Relaxed surfaces of ZnGeF6 (Fm-3m)

Miller indices refer to the conventional cell with roughly a = 7.6 Å. A slab's termination, or an adsorbate's site, needn't be the most stable one. Unless it was free, the lattice is the bulk crystal's, which may come from another functional.

A (100) slab (18 F, 3 Ge and 3 Zn atoms), relaxed in r2SCAN with the first 10 atoms held:
24
Lattice="5.3806 0 0 0 5.3806 0 0 0 25.1418" pbc="T T F"
F 0 0 10.562
F 2.69 2.69 10.775
Zn 0 0 12.571
F 1.42 1.42 12.571
F 3.96 1.42 12.571
Ge 2.69 2.69 12.571
F 1.42 3.96 12.571
F 3.96 3.96 12.571
F 2.69 2.69 14.367
F 0 0 14.579
F 0 0 7.007
Ge 0 0 8.727
F 1.293 1.293 8.777
F 4.088 1.293 8.777
Zn 2.69 2.69 8.847
F 1.293 4.088 8.777
F 4.088 4.088 8.777
Zn 2.69 2.69 16.295
Ge 0 0 16.415
F 1.293 1.293 16.365
F 4.088 1.293 16.365
F 1.293 4.088 16.365
F 4.088 4.088 16.365
F 0 0 18.135

A (310) slab (54 F, 9 Ge and 9 Zn atoms), relaxed in r2SCAN with the first 28 atoms held:
72
Lattice="7.6094 0 0 0 12.0315 0 0 0 26.9733" pbc="T T F"
F 3.805 3.041 11.581
F 0 8.923 11.648
F 3.805 9.124 11.715
F 0 2.974 11.783
Zn 0 10.828 12.283
F 2.008 10.828 12.283
Ge 3.805 10.828 12.283
F 5.601 10.828 12.283
F 0 6.651 12.784
F 3.805 0.501 12.851
F 0 0.702 12.919
F 3.805 6.584 12.986
Ge 0 2.406 13.487
F 1.796 2.406 13.487
Zn 3.805 2.406 13.487
F 5.813 2.406 13.487
F 3.805 10.26 13.988
F 0 4.11 14.055
F 3.805 4.312 14.122
F 0 10.193 14.189
Zn 0 6.016 14.69
F 2.008 6.016 14.69
Ge 3.805 6.016 14.69
F 5.601 6.016 14.69
F 0 1.838 15.191
F 3.805 7.72 15.258
F 0 7.921 15.325
F 3.805 1.771 15.392
F 0 0.571 6.962
F 3.805 4.378 8.278
F 0 10.352 8.26
Ge 0 0.004 8.584
F 1.931 0.028 8.596
F 5.678 0.028 8.596
Zn 3.805 0.189 8.847
F 0 1.79 9.121
F 3.805 2.043 9.256
F 0 7.696 9.391
Zn 0 3.57 9.943
F 1.98 3.682 9.917
Ge 3.805 3.74 9.876
F 5.629 3.682 9.917
F 0 11.702 10.38
F 3.805 5.382 10.6
F 0 5.458 10.56
F 3.805 11.324 10.564
Ge 0 7.218 11.039
F 1.839 7.229 11.087
F 5.77 7.229 11.087
Zn 3.805 7.235 11.172
Zn 3.805 9.609 15.802
Ge 0 9.626 15.935
F 1.839 9.615 15.886
F 5.77 9.615 15.886
F 3.805 5.52 16.409
F 0 11.386 16.413
F 3.805 11.462 16.373
F 0 5.142 16.594
Zn 0 1.243 17.03
F 1.98 1.13 17.056
Ge 3.805 1.073 17.097
F 5.629 1.13 17.056
F 0 9.148 17.582
F 3.805 2.77 17.717
F 0 3.023 17.852
Zn 3.805 4.623 18.126
Ge 0 4.808 18.389
F 1.931 4.784 18.378
F 5.678 4.784 18.378
F 3.805 0.434 18.695
F 0 6.492 18.713
F 0 4.242 20.011

A (111) slab (36 F, 6 Ge and 6 Zn atoms), relaxed in r2SCAN with the first 18 atoms held:
48
Lattice="5.3806 0 0 0 9.3196 0 0 0 27.1198" pbc="T T F"
Zn 2.69 1.553 11.363
Zn 0 6.213 11.363
F 1.27 2.373 12.523
F 4.111 2.373 12.523
F 0 4.573 12.523
F 1.42 7.033 12.523
F 3.96 7.033 12.523
F 2.69 9.233 12.523
Ge 0 3.107 13.56
Ge 2.69 7.766 13.56
F 0 1.64 14.597
F 1.27 3.84 14.597
F 4.111 3.84 14.597
F 2.69 6.3 14.597
F 1.42 8.5 14.597
F 3.96 8.5 14.597
Zn 0 0 15.757
Zn 2.69 4.66 15.757
F 0 0.912 7.845
F 2.69 5.753 7.883
F 1.406 3.627 8.415
F 3.975 3.627 8.415
F 1.359 8.145 8.591
F 4.022 8.145 8.591
Zn 0 2.486 8.999
Ge 2.69 4.686 9.201
Ge 0 8.984 9.167
F 1.215 1.091 10
F 4.165 1.091 10
F 1.39 5.535 10.13
F 3.991 5.535 10.13
F 2.69 3.431 10.533
F 0 8.23 10.774
F 0 7.302 16.346
F 2.69 2.782 16.587
F 1.39 0.678 16.99
F 3.991 0.678 16.99
F 1.215 5.122 17.12
F 4.165 5.122 17.12
Ge 2.69 1.527 17.919
Ge 0 6.548 17.953
Zn 0 3.727 18.121
F 1.359 7.388 18.528
F 4.022 7.388 18.528
F 1.406 2.586 18.705
F 3.975 2.586 18.705
F 2.69 0.46 19.237
F 0 5.301 19.275

A (210) slab (42 F, 7 Ge and 7 Zn atoms), relaxed in r2SCAN with the first 22 atoms held:
56
Lattice="7.6094 0 0 -3.8047 8.5076 0 0 0 27.3622" pbc="T T F"
F 3.805 2.6 11.885
F -1.796 6.806 11.98
Ge 0 6.806 11.98
F 1.796 6.806 11.98
Zn 3.805 6.806 11.98
F 0 2.505 12.075
F 0 8.413 12.783
F 0 0.095 12.878
F 0 6.003 13.586
Ge 0 1.702 13.681
F 1.796 1.702 13.681
Zn 3.805 1.702 13.681
F 5.813 1.702 13.681
F 3.805 5.908 13.776
F 0 3.308 14.484
F 3.805 3.498 14.579
F 0 0.898 15.288
F -2.008 5.105 15.383
Zn 0 5.105 15.383
F 2.008 5.105 15.383
Ge 3.805 5.105 15.383
F 3.805 0.803 15.478
F 0 0.857 6.965
F 3.805 6.92 7.832
Ge 0 0.007 8.459
F 1.932 0.022 8.473
F 5.678 0.022 8.473
Zn 3.805 0.133 8.75
F 3.805 4.307 8.781
F 0 1.666 9.302
F 3.805 1.884 9.489
F 3.805 7.871 10.171
Zn 0 3.333 10.333
F 1.967 3.456 10.322
Ge 3.805 3.5 10.291
F 5.642 3.456 10.322
F 0 7.564 10.358
F 0 5.203 11.128
F 3.805 5.009 11.249
F 0 6.901 16.113
F 3.805 6.708 16.234
Zn 0 0.07 17.03
F 3.805 4.346 17.005
F -1.838 8.455 17.04
F 1.838 8.455 17.04
Ge 0 8.411 17.071
F 0 4.04 17.192
F 3.805 1.519 17.873
F 0 1.737 18.06
Zn 3.805 3.27 18.612
F 0 7.604 18.582
Ge 0 3.396 18.903
F 1.932 3.381 18.889
F 5.678 3.381 18.889
F 0 4.991 19.53
F 0 2.546 20.398
